Relaxed crystal structures

Cs2Sn2Se5 (I-42m), relaxed in r2SCAN+rVV10:
{"group": "I-42m", "cell": {"a": 11.72, "c": 10.22}, "sites": [["Cs", "8f", 0.2836, 0, 0], ["Sn", "8i", 0.1256, 0.1256, 0.3591], ["Se", "4e", 0, 0, 0.2075], ["Se", "8g", 0.2534, 0, 0.5], ["Se", "8i", 0.2486, 0.2486, 0.2303]]}

Cs2Sn2S5 (I-42m), relaxed in r2SCAN+rVV10:
{"group": "I-42m", "cell": {"a": 11.22, "c": 9.928}, "sites": [["Cs", "8f", 0.285, 0, 0], ["Sn", "8i", 0.1254, 0.1254, 0.3616], ["S", "4e", 0, 0, 0.2156], ["S", "8g", 0.2507, 0, 0.5], ["S", "8i", 0.2466, 0.2466, 0.235]]}

Cs2Sn2S5 (R3), relaxed in r2SCAN+rVV10:
{"group": "R3", "cell": {"a": 11.772, "c": 16.056}, "sites": [["Cs", "3a", 0, 0, 0.738], ["Cs", "9b", 0.2921, 0.4082, 0.1173], ["Sn", "3a", 0, 0, 0.1755], ["Sn", "9b", 0.2187, 0.0587, 0.9719], ["S", "3a", 0, 0, 0.3191], ["S", "9b", 0.4313, 0.1343, 0.9283], ["S", "9b", 0.2155, 0.0535, 0.1228], ["S", "9b", 0.7829, 0.9419, 0.9203]]}

Cs2Sn2Se2S3 (R3), relaxed in r2SCAN+rVV10:
{"group": "R3", "cell": {"a": 11.341, "c": 17.039}, "sites": [["Cs", "3a", 0, 0, 0.742], ["Cs", "9b", 0.3237, 0.4158, 0.0916], ["Sn", "3a", 0, 0, 0.151], ["Sn", "9b", 0.2263, 0.0522, 0.9577], ["Se", "3a", 0, 0, 0.2933], ["Se", "9b", 0.4603, 0.1294, 0.9188], ["S", "9b", 0.2209, 0.0457, 0.1001], ["S", "9b", 0.7769, 0.9484, 0.9099]]}

Cs2Sn2Se2S3 (P-43m), relaxed in r2SCAN:
{"group": "P-43m", "cell": {"a": 9.163}, "sites": [["Cs", "4e", 0.2894, 0.2894, 0.2894], ["Sn", "4e", 0.8457, 0.8457, 0.8457], ["Se", "4e", 0.6922, 0.6922, 0.6922], ["S", "6f", 0.3072, 0, 0]]}

Cs2Sn2Se2S3 (P-43m), relaxed in r2SCAN+rVV10:
{"group": "P-43m", "cell": {"a": 9.055}, "sites": [["Cs", "4e", 0.2884, 0.2884, 0.2884], ["Sn", "4e", 0.8445, 0.8445, 0.8445], ["Se", "4e", 0.6894, 0.6894, 0.6894], ["S", "6f", 0.3107, 0, 0]]}

Cs2Sn2Se2S3 (C2/c), relaxed in r2SCAN+rVV10:
{"group": "C2/c", "cell": {"a": 11.258, "b": 8.672, "c": 12.153, "beta": 109.02}, "sites": [["Cs", "8f", 0.2742, 0.8185, 0.1807], ["Sn", "8f", 0.9047, 0.8594, 0.0576], ["S", "4e", 0, 0.7242, 0.25], ["S", "8f", 0.0057, 0.1273, 0.1035], ["Se", "8f", 0.8236, 0.5657, 0.9743]]}

Cs2Sn2Se2S3 (C2/c), relaxed in r2SCAN+rVV10:
{"group": "C2/c", "cell": {"a": 11.608, "b": 8.421, "c": 12.124, "beta": 109.59}, "sites": [["Cs", "8f", 0.2634, 0.8301, 0.1776], ["Sn", "8f", 0.9016, 0.844, 0.0575], ["S", "4e", 0, 0.7041, 0.25], ["Se", "8f", 0.0042, 0.1399, 0.1089], ["S", "8f", 0.806, 0.5696, 0.969]]}

Cs2Sn2S5 (C2), relaxed in r2SCAN+rVV10:
{"group": "C2", "cell": {"a": 12.37, "b": 5.156, "c": 8.732, "beta": 96.52}, "sites": [["Cs", "4c", 0.1267, 0, 0.3902], ["Sn", "4c", 0.1385, 0.3077, 0.9099], ["S", "4c", 0.0837, 0.4925, 0.6715], ["S", "2a", 0, 0.0237, 0], ["S", "4c", 0.2117, 0.5236, 0.1461]]}

Cs2Sn2S5 (C2/c), relaxed in r2SCAN+rVV10:
{"group": "C2/c", "cell": {"a": 11.205, "b": 8.323, "c": 12.058, "beta": 109.11}, "sites": [["Cs", "8f", 0.2745, 0.8274, 0.1813], ["Sn", "8f", 0.9034, 0.8503, 0.056], ["S", "4e", 0, 0.7098, 0.25], ["S", "8f", 0.0045, 0.1314, 0.1041], ["S", "8f", 0.8126, 0.569, 0.9704]]}

Cs2Sn2S5 (C2/c), relaxed in r2SCAN+rVV10:
{"group": "C2/c", "cell": {"a": 12.372, "b": 5.173, "c": 17.38, "beta": 96.68}, "sites": [["Cs", "8f", 0.1278, 0.0065, 0.4458], ["Sn", "8f", 0.1384, 0.3069, 0.2049], ["S", "8f", 0.0827, 0.492, 0.0852], ["S", "4e", 0, 0.0235, 0.25], ["S", "8f", 0.2114, 0.5256, 0.3233]]}
